Relaxed structures from a DFT study of these cases:
- HfCl4 adsorbed on a full inhibitor layer of butylphosphonic acid (bound by BuPO3H2 → PC4H10O3* + H*; 3.8 per nm²) on bare C54-TiSi2(001)
- the reaction [C4H9O3P]H* + HfCl4 → [C4H9O3P]HfCl3* + HCl at a full inhibitor layer of butylphosphonic acid (bound by BuPO3H2 → PC4H10O3* + H*; 3.8 per nm²) on bare C54-TiSi2(001)
- HfCl4 adsorbed on a full inhibitor layer of butylphosphonic acid (bound by BuPO3H2 → PC4H10O3* + H*; 3.8 per nm²), less one molecule per cell, on bare C54-TiSi2(001)
- the reaction HfCl4 → HfCl3* + Cl* at a full inhibitor layer of butylphosphonic acid (bound by BuPO3H2 → PC4H10O3* + H*; 3.8 per nm²), less one molecule per cell, on bare C54-TiSi2(001)

They can include metastable forms and reference structures, such as a clean host or a free molecule. Learned potentials proposed many of the starting structures, and made any amorphous part.

A slab (C24Cl4H66HfO18P6Si64Ti32), relaxed in r2SCAN+rVV10 with the first 48 atoms held:
215
Lattice="12.5473 0 0 -1.763 12.492 0 0 0 27.5" pbc="T T F"
Si 4.962 0.254 6
Ti 2.242 0.781 6
Si 12.07 1.307 6
Si 9.447 1.816 6
Ti 6.727 2.342 6
Si 4.008 2.869 6
Si 1.384 3.377 6
Ti 11.212 3.904 6
Si 8.493 4.43 6
Si 5.869 4.939 6
Ti 3.15 5.465 6
Si 0.43 5.992 6
Si 10.354 6.5 6
Ti 7.634 7.027 6
Si 4.915 7.553 6
Si 2.292 8.062 6
Ti -0.428 8.588 6
Si 9.4 9.115 6
Si 6.776 9.623 6
Ti 4.057 10.15 6
Si 1.338 10.676 6
Si -1.286 11.184 6
Ti 8.542 11.711 6
Si 5.822 12.238 6
Ti 0 0 8.127
Si 9.828 0.527 8.127
Si 7.204 1.035 8.127
Ti 4.485 1.562 8.127
Si 1.765 2.088 8.127
Si 11.689 2.596 8.127
Ti 8.97 3.123 8.127
Si 6.25 3.65 8.127
Si 3.627 4.158 8.127
Ti 0.907 4.684 8.127
Si 10.735 5.211 8.127
Si 8.112 5.719 8.127
Ti 5.392 6.246 8.127
Si 2.673 6.773 8.127
Si 0.049 7.281 8.127
Ti 9.877 7.808 8.127
Si 7.158 8.334 8.127
Si 4.534 8.842 8.127
Ti 1.815 9.369 8.127
Si -0.905 9.896 8.127
Si 9.019 10.404 8.127
Ti 6.299 10.931 8.127
Si 3.58 11.457 8.127
Si 0.956 11.965 8.127
Si 8.165 2.032 10.218
Si 5.246 2.722 10.249
Ti 2.68 3.128 10.235
Si 9.871 4.247 10.219
Ti 3.619 7.772 10.226
Si 9.931 11.36 10.229
Si 3.568 0.558 10.331
Si 0.917 1.027 10.287
Ti 10.753 1.547 10.346
Si -0.002 3.616 10.26
Si 4.446 5.235 10.307
Si 1.843 5.674 10.322
Ti -0.863 6.244 10.26
Si 8.916 6.817 10.251
Si 6.303 7.299 10.264
Si 0.907 8.249 10.265
Si 10.811 8.838 10.267
Ti 8.055 9.408 10.319
Si 5.34 9.905 10.254
Si 2.752 10.357 10.285
Ti 0.065 10.894 10.299
Si 7.24 11.954 10.315
Ti 7.176 4.658 10.403
Ti 4.494 12.483 10.368
Si 6.683 2.212 12.04
H 4.005 12.075 12.105
Si 10.238 3.149 12.252
Si -0.359 4.82 12.29
Si 8.632 8.035 12.313
Si 2.965 8.978 12.316
Si 0.528 9.41 12.347
Si 9.601 12.472 12.262
Si 2.875 1.823 12.356
Si 2.133 4.312 12.434
Ti 9.562 5.617 12.413
Si 6.669 6.19 12.366
Si 4.035 6.483 12.367
Si 11.22 7.553 12.382
Si 5.575 11.329 12.366
Ti 2.107 11.614 12.419
Si -0.464 12.312 12.399
Ti 5.767 8.663 12.464
Ti 0.292 2.284 12.571
Ti 4.758 3.943 12.595
Ti 1.37 6.926 12.599
Ti 10.45 10.064 12.563
Si 7.854 10.733 12.645
Ti 8.868 0.918 12.676
H 4.152 9.663 13.129
Si 8.025 3.871 13.172
H 4.017 2.128 13.339
H 5.67 12.459 13.548
H 10.722 6.588 13.641
H 8.839 5.169 13.992
O 2.769 11.928 14.187
O 12.126 2.02 14.371
O 6.129 8.682 14.442
O 7.8 10.596 14.406
O 9.692 1.218 14.454
O 4.976 3.929 14.611
O 1.35 6.899 14.575
O 10.519 9.743 14.559
O 7.463 3.56 14.759
H 3.513 5.322 15.175
H 9.208 8.818 15.233
P 7.165 9.45 15.239
P 10.898 1.727 15.269
H 10.565 4.054 15.344
O 0.315 9.697 15.344
H 2.426 0.628 15.513
H 6.324 6.281 15.478
P 6.171 3.923 15.566
O 8.36 8.502 15.641
O 3.235 8.248 15.674
P -1.108 10.273 15.685
P 2.721 12.026 15.719
H 3.746 1.768 15.795
P 2.255 7.041 15.784
H 1.102 10.168 15.781
O -1.078 11.764 15.82
H 2.935 9.173 15.925
O 3.154 5.77 15.963
H 12.099 0.071 16.113
C 3.313 0.816 16.125
H 6.157 0.897 16.106
C 10.476 3.258 16.092
O 11.279 0.683 16.337
C 6.324 5.542 16.288
O 2.421 10.683 16.348
O 4.147 12.459 16.253
H 9.426 3.194 16.377
H 5.808 10.947 16.407
H 8.401 6.008 16.634
O 6.054 2.878 16.683
C 6.406 10.083 16.714
H 5.388 5.677 16.84
H -0.155 3.673 17.015
H 5.688 9.313 17.022
H 11.046 8.412 17.096
C 7.52 5.729 17.219
H 0.508 6.413 17.195
C 10.954 9.497 17.224
H 0.972 1.643 17.286
C 11.346 3.544 17.316
C 1.322 7.138 17.294
H 0.866 8.132 17.291
H 10.933 5.658 17.446
H 9.9 9.71 17.406
C 2.935 0.856 17.6
H 2.197 2.871 17.589
H 7.927 11.337 17.593
H 7.786 4.785 17.716
H 6.83 7.667 17.793
Cl 8.365 1.417 17.901
C 1.849 1.876 17.895
C 7.346 10.448 17.86
H 0.832 12.356 17.911
H 11.318 2.675 17.98
H 8.051 9.63 18.031
C 10.865 4.766 18.084
H 4.087 7.615 18.103
H 0.321 10.005 18.125
H 3.812 1.077 18.21
H 9.805 4.638 18.312
C 7.227 6.777 18.288
C -0.743 9.995 18.396
H 9.251 7.517 18.491
H 2.453 5.858 18.616
C 2.111 6.896 18.588
H -1.003 11.038 18.604
H 2.996 8.869 18.664
Hf 6.455 2.594 18.756
C 3.296 7.826 18.831
H 6.425 6.402 18.934
Cl 4.555 4.043 19.029
H 5.782 11.425 18.964
C 8.438 7.154 19.125
C 6.572 10.695 19.149
H 0.155 5.011 19.223
C 1.484 1.883 19.372
C 11.623 4.97 19.387
H 1.402 7.011 19.415
H -0.737 8.102 19.406
H 6.073 9.762 19.438
H 0.705 2.614 19.592
H 1.117 0.902 19.685
H 8.809 6.299 19.691
C -0.924 9.154 19.653
H 8.188 7.941 19.839
H 11.32 5.89 19.89
Cl 5.644 0.786 19.976
H 2.354 2.126 19.985
H 10.579 9.206 19.978
H 7.948 12.125 20.002
H 11.427 4.142 20.072
C 3.841 7.653 20.243
Cl 7.742 3.776 20.31
C 7.473 11.179 20.274
H 4.154 6.622 20.413
H 4.7 8.301 20.424
H 1.048 9.535 20.466
H 8.265 10.455 20.487
C 0.002 9.597 20.776
H 3.079 7.898 20.987
H -0.194 10.633 21.061
H 6.91 11.341 21.194
H -0.121 8.977 21.666

A slab (C24Cl4H66HfO18P6Si64Ti32), relaxed in r2SCAN+rVV10 with the first 48 atoms held:
215
Lattice="12.5473 0 0 -1.763 12.492 0 0 0 27.5" pbc="T T F"
Si 4.962 0.254 6
Ti 2.242 0.781 6
Si 12.07 1.307 6
Si 9.447 1.816 6
Ti 6.727 2.342 6
Si 4.008 2.869 6
Si 1.384 3.377 6
Ti 11.212 3.904 6
Si 8.493 4.43 6
Si 5.869 4.939 6
Ti 3.15 5.465 6
Si 0.43 5.992 6
Si 10.354 6.5 6
Ti 7.634 7.027 6
Si 4.915 7.553 6
Si 2.292 8.062 6
Ti -0.428 8.588 6
Si 9.4 9.115 6
Si 6.776 9.623 6
Ti 4.057 10.15 6
Si 1.338 10.676 6
Si -1.286 11.184 6
Ti 8.542 11.711 6
Si 5.822 12.238 6
Ti 0 0 8.127
Si 9.828 0.527 8.127
Si 7.204 1.035 8.127
Ti 4.485 1.562 8.127
Si 1.765 2.088 8.127
Si 11.689 2.596 8.127
Ti 8.97 3.123 8.127
Si 6.25 3.65 8.127
Si 3.627 4.158 8.127
Ti 0.907 4.684 8.127
Si 10.735 5.211 8.127
Si 8.112 5.719 8.127
Ti 5.392 6.246 8.127
Si 2.673 6.773 8.127
Si 0.049 7.281 8.127
Ti 9.877 7.808 8.127
Si 7.158 8.334 8.127
Si 4.534 8.842 8.127
Ti 1.815 9.369 8.127
Si -0.905 9.896 8.127
Si 9.019 10.404 8.127
Ti 6.299 10.931 8.127
Si 3.58 11.457 8.127
Si 0.956 11.965 8.127
Si 8.155 2.034 10.21
Si 5.249 2.698 10.227
Ti 2.689 3.124 10.227
Ti 3.627 7.771 10.217
Si 5.34 9.879 10.245
Si 3.591 0.512 10.292
Si 0.891 1.059 10.269
Si 0.007 3.611 10.266
Si 9.914 4.183 10.293
Si 4.463 5.234 10.275
Si 1.833 5.695 10.292
Ti -0.867 6.249 10.274
Si 8.922 6.812 10.258
Si 6.322 7.294 10.255
Si 0.912 8.251 10.257
Si 10.806 8.859 10.279
Ti 8.068 9.405 10.309
Si 2.752 10.353 10.286
Ti 0.063 10.893 10.291
Si 9.899 11.413 10.28
Si 7.254 11.931 10.29
Ti 10.731 1.571 10.406
Ti 7.185 4.656 10.408
Ti 4.493 12.454 10.353
Si 6.659 2.215 12.014
H 3.953 11.964 12.103
Si 11.375 0.086 12.348
Si 3.01 1.761 12.265
Si 2.17 4.401 12.345
Si -0.379 4.779 12.292
Si 4.037 6.457 12.337
Si 8.706 8.09 12.312
Si 2.98 8.968 12.305
Si 0.552 9.396 12.341
Si 5.591 11.224 12.313
Si -0.436 12.37 12.313
Ti 9.605 5.634 12.417
Si 6.637 6.174 12.352
Si 11.246 7.587 12.399
Ti 8.72 0.832 12.53
Ti 4.766 3.938 12.53
Ti 5.754 8.61 12.484
Ti 2.07 11.596 12.458
Ti 0.473 2.308 12.573
Si 10.279 3.094 12.573
Ti 1.39 6.925 12.567
Ti 10.511 10.141 12.59
Si 7.889 10.678 12.694
Si 7.997 3.921 13.12
H 4.165 9.653 13.12
H 4.094 2.056 13.302
H 5.596 12.44 13.357
H 10.774 6.604 13.656
H 8.819 5.286 13.971
O 10.795 2.781 14.362
O 2.351 11.827 14.355
O 9.04 0.955 14.549
O 4.931 3.926 14.513
O 1.445 6.771 14.512
O 6.023 8.653 14.488
O 7.875 10.376 14.455
O 10.784 10.238 14.574
O 7.42 3.731 14.704
H 8.529 7.529 14.725
H 11.482 0.103 15.03
Cl 1.359 2.033 15.076
P 7.219 9.201 15.234
H 6.54 0.122 15.334
P 10.082 1.763 15.271
H 3.587 4.726 15.256
P 6.055 3.26 15.36
O 4.661 11.625 15.373
O 5.996 1.781 15.484
O 8.277 8.056 15.513
P 3.127 11.325 15.583
H 1.296 9.734 15.748
O 11.237 0.711 15.761
O 2.811 5.007 15.808
P 2.261 6.46 15.755
H 3.36 8.369 15.784
O 0.326 9.447 15.757
O 2.893 9.844 15.794
O 3.515 7.374 15.88
P -0.991 10.258 15.882
O -0.729 11.706 16.342
H 8.874 4.5 16.381
H 10.589 4.304 16.642
H 5.879 5.177 16.726
H 4.306 0.762 16.807
H 8.419 2.144 16.826
C 9.468 2.459 16.793
H 10.357 8.445 16.82
H 5.847 10.26 16.768
C 6.008 4.109 16.941
H 0.57 7.498 16.939
C 6.814 9.764 16.872
C 9.61 3.971 16.989
H 0.444 5.744 16.968
C 2.602 12.19 17.041
C 1.133 6.58 17.124
Hf 0.516 0.977 17.248
C 10.625 9.446 17.168
H 7.537 10.539 17.152
H 1.586 11.835 17.218
H 9.691 10.008 17.263
H 3.945 3.608 17.426
H 6.991 4.002 17.405
H 9.973 1.927 17.604
H 6.055 7.878 17.609
H 6.498 1.116 17.847
H 5.551 12.078 17.753
Cl 0.066 3.245 17.855
C 4.929 3.609 17.905
C 6.763 8.655 17.922
H 7.742 8.175 17.989
H 8.917 6.391 18.109
H 5.137 2.571 18.177
C 6.579 0.143 18.338
C 3.452 11.94 18.296
H 10.635 6.132 18.424
H 3.442 7.83 18.364
C 9.451 4.324 18.463
C 1.705 6.557 18.54
H -0.429 8.619 18.486
C -1.196 9.399 18.516
H 3.572 10.861 18.453
H 1.944 8.699 18.607
Cl 11.373 0.034 18.656
H 2.312 5.66 18.684
C 9.627 5.811 18.706
H -0.671 10.342 18.707
H 8.467 4 18.823
Cl 2.147 0.866 18.929
H 4.58 5.48 18.9
C 2.499 7.806 18.92
H 10.186 3.762 19.045
H 2.86 12.3 19.143
C 4.877 4.458 19.17
H 0.858 6.453 19.229
H 5.36 9.609 19.243
C 6.373 9.192 19.292
H 9.753 8.279 19.412
H 5.886 4.541 19.592
H 7.036 10.025 19.551
C 10.396 9.124 19.672
C 7.085 0.321 19.762
H 8.091 0.747 19.78
H 2.915 3.781 19.816
H 9.478 6.067 19.757
H 9.738 9.988 19.798
H 5.789 7.278 20.126
C 3.927 3.888 20.214
H 6.426 0.984 20.33
H 5.359 11.858 20.293
C 2.775 7.872 20.416
C 6.446 8.117 20.366
H 4.252 2.893 20.529
H 7.463 7.726 20.453
H 3.369 8.75 20.675
H 3.322 6.988 20.753
H -0.802 7.931 20.877
H 1.842 7.919 20.983
C 11.134 8.834 20.97
H 3.878 4.52 21.103
H -0.748 9.66 21.234
H 6.152 8.503 21.344
H 10.443 8.684 21.8

A slab (C24H66O18P6Si64Ti32), relaxed in r2SCAN+rVV10 with the first 48 atoms held:
210
Lattice="12.5473 0 0 -1.763 12.492 0 0 0 30" pbc="T T F"
Si 4.962 0.254 6
Ti 2.242 0.781 6
Si 12.07 1.307 6
Si 9.447 1.816 6
Ti 6.727 2.342 6
Si 4.008 2.869 6
Si 1.384 3.377 6
Ti 11.212 3.904 6
Si 8.493 4.43 6
Si 5.869 4.939 6
Ti 3.15 5.465 6
Si 0.43 5.992 6
Si 10.354 6.5 6
Ti 7.634 7.027 6
Si 4.915 7.553 6
Si 2.292 8.062 6
Ti -0.428 8.588 6
Si 9.4 9.115 6
Si 6.776 9.623 6
Ti 4.057 10.15 6
Si 1.338 10.676 6
Si -1.286 11.184 6
Ti 8.542 11.711 6
Si 5.822 12.238 6
Ti 0 0 8.127
Si 9.828 0.527 8.127
Si 7.204 1.035 8.127
Ti 4.485 1.562 8.127
Si 1.765 2.088 8.127
Si 11.689 2.596 8.127
Ti 8.97 3.123 8.127
Si 6.25 3.65 8.127
Si 3.627 4.158 8.127
Ti 0.907 4.684 8.127
Si 10.735 5.211 8.127
Si 8.112 5.719 8.127
Ti 5.392 6.246 8.127
Si 2.673 6.773 8.127
Si 0.049 7.281 8.127
Ti 9.877 7.808 8.127
Si 7.158 8.334 8.127
Si 4.534 8.842 8.127
Ti 1.815 9.369 8.127
Si -0.905 9.896 8.127
Si 9.019 10.404 8.127
Ti 6.299 10.931 8.127
Si 3.58 11.457 8.127
Si 0.956 11.965 8.127
Si 8.166 2.035 10.221
Si 5.254 2.708 10.249
Ti 2.686 3.119 10.233
Si 9.876 4.237 10.217
Si 8.914 6.82 10.245
Ti 3.614 7.778 10.213
Si 9.932 11.357 10.23
Si 3.562 0.551 10.348
Si 0.924 1.023 10.298
Ti 10.752 1.543 10.346
Si 0.008 3.604 10.265
Si 4.443 5.24 10.287
Si 1.842 5.668 10.322
Ti -0.861 6.24 10.257
Si 6.3 7.31 10.253
Si 0.904 8.251 10.271
Si 10.812 8.841 10.268
Ti 8.056 9.409 10.313
Si 5.329 9.915 10.254
Si 2.745 10.365 10.298
Ti 0.064 10.893 10.304
Si 7.241 11.951 10.311
Ti 7.173 4.665 10.409
Ti 4.491 12.489 10.38
Si 6.7 2.243 12.052
H 3.975 12.079 12.136
Si 10.247 3.146 12.258
Si -0.35 4.813 12.289
Si 6.688 6.221 12.348
Si 4.051 6.501 12.335
Si 8.636 8.033 12.303
Si 2.96 8.959 12.312
Si 9.597 12.464 12.264
Si 2.89 1.829 12.374
Si 2.129 4.288 12.428
Ti 9.6 5.636 12.397
Si 11.249 7.561 12.372
Si 0.519 9.402 12.364
Si 5.552 11.337 12.381
Si -0.468 12.305 12.42
Ti 4.755 3.973 12.548
Ti 5.746 8.662 12.457
Ti 2.082 11.586 12.471
Ti 0.29 2.277 12.593
Ti 1.39 6.902 12.601
Ti 10.444 10.054 12.582
Si 7.836 10.719 12.616
Ti 8.86 0.91 12.662
H 4.14 9.654 13.121
Si 8.055 3.915 13.165
H 4.048 2.152 13.344
H 10.743 6.608 13.634
H 5.667 12.454 13.561
H 8.945 5.195 13.98
O 2.643 11.69 14.296
O 12.085 2.074 14.424
O 6.052 8.678 14.446
O 7.796 10.532 14.372
O 9.711 1.099 14.464
O 5.031 4.173 14.533
O 1.471 6.776 14.575
O 10.427 9.648 14.579
O 7.494 3.769 14.753
H 9.118 8.711 15.221
P 7.117 9.422 15.217
P 10.876 1.669 15.289
H 3.886 5.277 15.251
O 5.884 1.936 15.386
P 6.089 3.406 15.366
H 10.07 3.877 15.428
O 0.191 9.496 15.413
H 2.234 0.292 15.679
H 3.565 1.454 15.689
O 3.292 8.161 15.723
O 8.267 8.44 15.655
P 2.384 6.901 15.777
P -1.23 10.039 15.778
P 2.585 11.773 15.834
H 0.99 9.938 15.878
O 3.331 5.676 15.967
H 2.902 9.061 15.98
H 5.954 0.639 16.059
O -1.216 11.504 16.093
C 3.162 0.566 16.187
C 10.247 3.091 16.171
H 5.718 10.937 16.223
H 10.291 12.444 16.194
O 11.313 0.673 16.384
O 3.973 12.196 16.407
H 9.259 2.799 16.542
O 2.247 10.424 16.454
C 6.41 10.199 16.642
H 7.625 5.608 16.695
H 5.982 6.217 16.655
H -0.444 3.888 16.948
C 6.129 4.087 17.02
H 10.938 8.025 16.951
H 8.306 11.186 17.027
H 0.661 6.117 17.14
C 6.645 5.515 17.174
H 10.402 5.652 17.233
H 0.857 7.857 17.242
C 10.817 9.08 17.219
H 5.777 9.468 17.153
H 1.013 1.807 17.27
H 2.375 2.91 17.314
C 11.105 3.621 17.314
C 1.404 6.911 17.266
H 5.111 3.991 17.416
H 9.755 9.235 17.415
H 8.356 0.356 17.454
H 6.752 3.395 17.601
C 7.413 10.88 17.58
C 2.89 0.852 17.659
C 1.938 2.034 17.811
C 10.437 4.832 17.961
H 11.249 2.833 18.06
H 4.099 7.604 18.142
H 0.688 12.457 18.128
H 3.83 1.06 18.185
H 9.392 4.581 18.174
H 0.123 9.706 18.193
C 6.821 12.121 18.242
H 7.743 10.167 18.344
H 8.341 7.338 18.414
H 6.728 8.039 18.451
C -0.908 9.447 18.467
H 2.592 5.744 18.64
C 6.753 5.885 18.65
C 2.168 6.752 18.584
H 2.889 8.787 18.587
H -1.603 11.477 18.615
H 5.86 11.869 18.704
H 10.484 0.493 18.809
C 3.265 7.787 18.828
C 7.357 7.26 18.884
H -0.38 5.523 19.079
H 5.758 5.832 19.106
H -0.837 8.566 19.115
H 7.358 5.127 19.161
C 11.115 5.285 19.245
C 9.524 0.248 19.267
C 1.622 2.361 19.263
H 0.957 3.224 19.345
C 11.037 10.6 19.263
H 1.435 6.824 19.395
H 10.017 10.329 19.561
H 9.104 1.165 19.688
H 10.632 6.172 19.661
H 1.134 1.516 19.756
H 2.533 2.588 19.825
H 7.467 7.472 19.95
H 11.077 4.498 20.003
H 7.949 12.053 20.096
H 0.325 11.251 20.218
C 3.763 7.754 20.267
H 4.588 8.451 20.419
H 4.115 6.756 20.541
C -0.685 10.939 20.496
H 2.964 8.023 20.962
H -1.137 11.75 21.07
H -0.593 10.074 21.158

A slab (C24H66O18P6Si64Ti32), relaxed in r2SCAN+rVV10 with the first 48 atoms held:
210
Lattice="12.5473 0 0 -1.763 12.492 0 0 0 30" pbc="T T F"
Si 4.962 0.254 6
Ti 2.242 0.781 6
Si 12.07 1.307 6
Si 9.447 1.816 6
Ti 6.727 2.342 6
Si 4.008 2.869 6
Si 1.384 3.377 6
Ti 11.212 3.904 6
Si 8.493 4.43 6
Si 5.869 4.939 6
Ti 3.15 5.465 6
Si 0.43 5.992 6
Si 10.354 6.5 6
Ti 7.634 7.027 6
Si 4.915 7.553 6
Si 2.292 8.062 6
Ti -0.428 8.588 6
Si 9.4 9.115 6
Si 6.776 9.623 6
Ti 4.057 10.15 6
Si 1.338 10.676 6
Si -1.286 11.184 6
Ti 8.542 11.711 6
Si 5.822 12.238 6
Ti 0 0 8.127
Si 9.828 0.527 8.127
Si 7.204 1.035 8.127
Ti 4.485 1.562 8.127
Si 1.765 2.088 8.127
Si 11.689 2.596 8.127
Ti 8.97 3.123 8.127
Si 6.25 3.65 8.127
Si 3.627 4.158 8.127
Ti 0.907 4.684 8.127
Si 10.735 5.211 8.127
Si 8.112 5.719 8.127
Ti 5.392 6.246 8.127
Si 2.673 6.773 8.127
Si 0.049 7.281 8.127
Ti 9.877 7.808 8.127
Si 7.158 8.334 8.127
Si 4.534 8.842 8.127
Ti 1.815 9.369 8.127
Si -0.905 9.896 8.127
Si 9.019 10.404 8.127
Ti 6.299 10.931 8.127
Si 3.58 11.457 8.127
Si 0.956 11.965 8.127
Si 8.164 2.031 10.217
Si 5.248 2.716 10.246
Ti 2.681 3.126 10.234
Si 9.874 4.242 10.22
Ti 3.618 7.774 10.225
Si 9.932 11.359 10.23
Si 3.564 0.56 10.339
Si 0.915 1.032 10.292
Ti 10.75 1.546 10.347
Si -0.001 3.612 10.263
Si 4.446 5.235 10.299
Si 1.844 5.669 10.32
Ti -0.861 6.242 10.259
Si 8.917 6.817 10.252
Si 6.302 7.302 10.259
Si 0.91 8.25 10.264
Si 10.811 8.839 10.268
Ti 8.058 9.406 10.314
Si 5.339 9.906 10.256
Si 2.749 10.363 10.285
Ti 0.064 10.897 10.301
Si 7.243 11.948 10.312
Ti 7.175 4.659 10.405
Ti 4.493 12.482 10.371
Si 6.685 2.218 12.038
H 3.997 12.062 12.112
Si 10.229 3.145 12.26
Si -0.36 4.817 12.29
Si 8.643 8.041 12.312
Si 2.967 8.986 12.312
Si 0.529 9.407 12.346
Si 9.597 12.468 12.263
Si 2.867 1.837 12.368
Si 2.124 4.303 12.433
Ti 9.578 5.625 12.411
Si 6.685 6.203 12.357
Si 4.05 6.484 12.356
Si 11.235 7.556 12.376
Si 5.569 11.322 12.372
Ti 2.098 11.614 12.435
Si -0.467 12.322 12.403
Ti 5.766 8.657 12.462
Ti 0.275 2.281 12.589
Ti 4.756 3.947 12.585
Ti 1.379 6.924 12.587
Ti 10.458 10.063 12.569
Si 7.854 10.72 12.627
Ti 8.852 0.904 12.66
H 4.159 9.659 13.131
Si 8.029 3.893 13.167
H 4.008 2.133 13.354
H 5.666 12.446 13.548
H 10.735 6.597 13.639
H 8.874 5.187 13.99
O 2.708 11.931 14.211
O 12.058 2.056 14.408
O 7.826 10.554 14.391
O 9.653 1.157 14.466
O 5.008 4 14.546
O 6.132 8.654 14.455
O 1.376 6.893 14.572
O 10.557 9.72 14.577
O 7.49 3.599 14.735
H 3.666 5.354 15.162
P 7.17 9.428 15.232
P 10.851 1.661 15.284
H 9.203 8.769 15.258
O 0.36 9.686 15.382
P 6.154 3.752 15.562
H 10.168 3.911 15.555
O 3.279 8.26 15.622
P 2.32 7.043 15.744
O 8.356 8.49 15.689
P -1.077 10.232 15.707
P 2.778 12.026 15.748
H 2.402 0.502 15.791
H 3.692 1.716 15.838
H 6.238 6.11 15.761
H 1.15 10.167 15.802
O 3.224 5.778 15.927
H 2.984 9.195 15.879
O -1.063 11.721 15.885
H 12.114 0 16.104
O 5.954 0.036 16.185
H 6.027 1.055 16.244
C 10.348 3.081 16.247
O 11.271 0.596 16.321
C 3.355 0.762 16.258
H 5.774 10.939 16.302
O 2.511 10.654 16.353
O 5.984 2.573 16.458
C 6.27 5.286 16.485
H 9.382 2.836 16.702
C 6.43 10.146 16.678
H -0.192 3.631 16.844
H 8.372 5.589 16.828
H 5.337 5.338 17.055
H 11.121 8.347 17.108
H 5.775 9.39 17.125
H 0.637 6.368 17.219
C 10.99 9.427 17.239
H 8.199 11.286 17.153
C 11.379 3.455 17.312
C 1.421 7.129 17.282
H 0.922 8.101 17.273
C 7.463 5.442 17.419
H 9.928 9.6 17.418
H 10.971 5.564 17.468
H 1.155 1.497 17.663
C 7.435 10.707 17.682
C 3.198 0.863 17.773
H 2.305 2.818 17.765
H 7.007 7.508 17.75
H 11.514 2.606 17.989
H 7.602 4.528 18.007
H 4.17 7.764 17.986
C 10.961 4.678 18.116
H 0.341 9.971 18.147
H 4.14 1.192 18.223
C 2.077 1.82 18.158
H 7.945 9.878 18.186
H 1.214 12.363 18.183
H 6.264 12.425 18.209
H 9.923 4.559 18.434
C 7.253 6.63 18.355
C -0.725 9.951 18.412
H 3.029 8.971 18.537
H 2.657 5.936 18.591
C 2.256 6.954 18.557
H 9.326 7.193 18.623
H -0.998 10.995 18.602
C 3.394 7.956 18.734
C 6.784 11.61 18.722
H 6.375 6.433 18.981
H 0.349 4.937 19.074
H 10.323 0.273 19.156
C 8.453 6.948 19.233
C 11.837 4.896 19.341
H 6.014 11.05 19.265
H 1.57 7.044 19.406
H -0.685 8.076 19.454
C 1.867 1.882 19.664
C -0.903 9.127 19.679
C 7.814 12.172 19.692
H 1.059 2.565 19.932
H 11.583 5.821 19.862
H 8.72 6.1 19.869
H 8.251 7.8 19.886
H 11.715 4.073 20.048
H 10.594 9.156 19.988
H 1.614 0.895 20.061
C 3.997 7.879 20.129
H 2.773 2.219 20.175
H 4.843 8.561 20.236
H 8.344 11.368 20.212
H 4.354 6.87 20.348
H 9.115 0.316 20.448
H 1.045 9.567 20.516
C -0.007 9.611 20.81
H 3.259 8.139 20.892
H -0.23 10.648 21.069
H -0.13 9.007 21.71
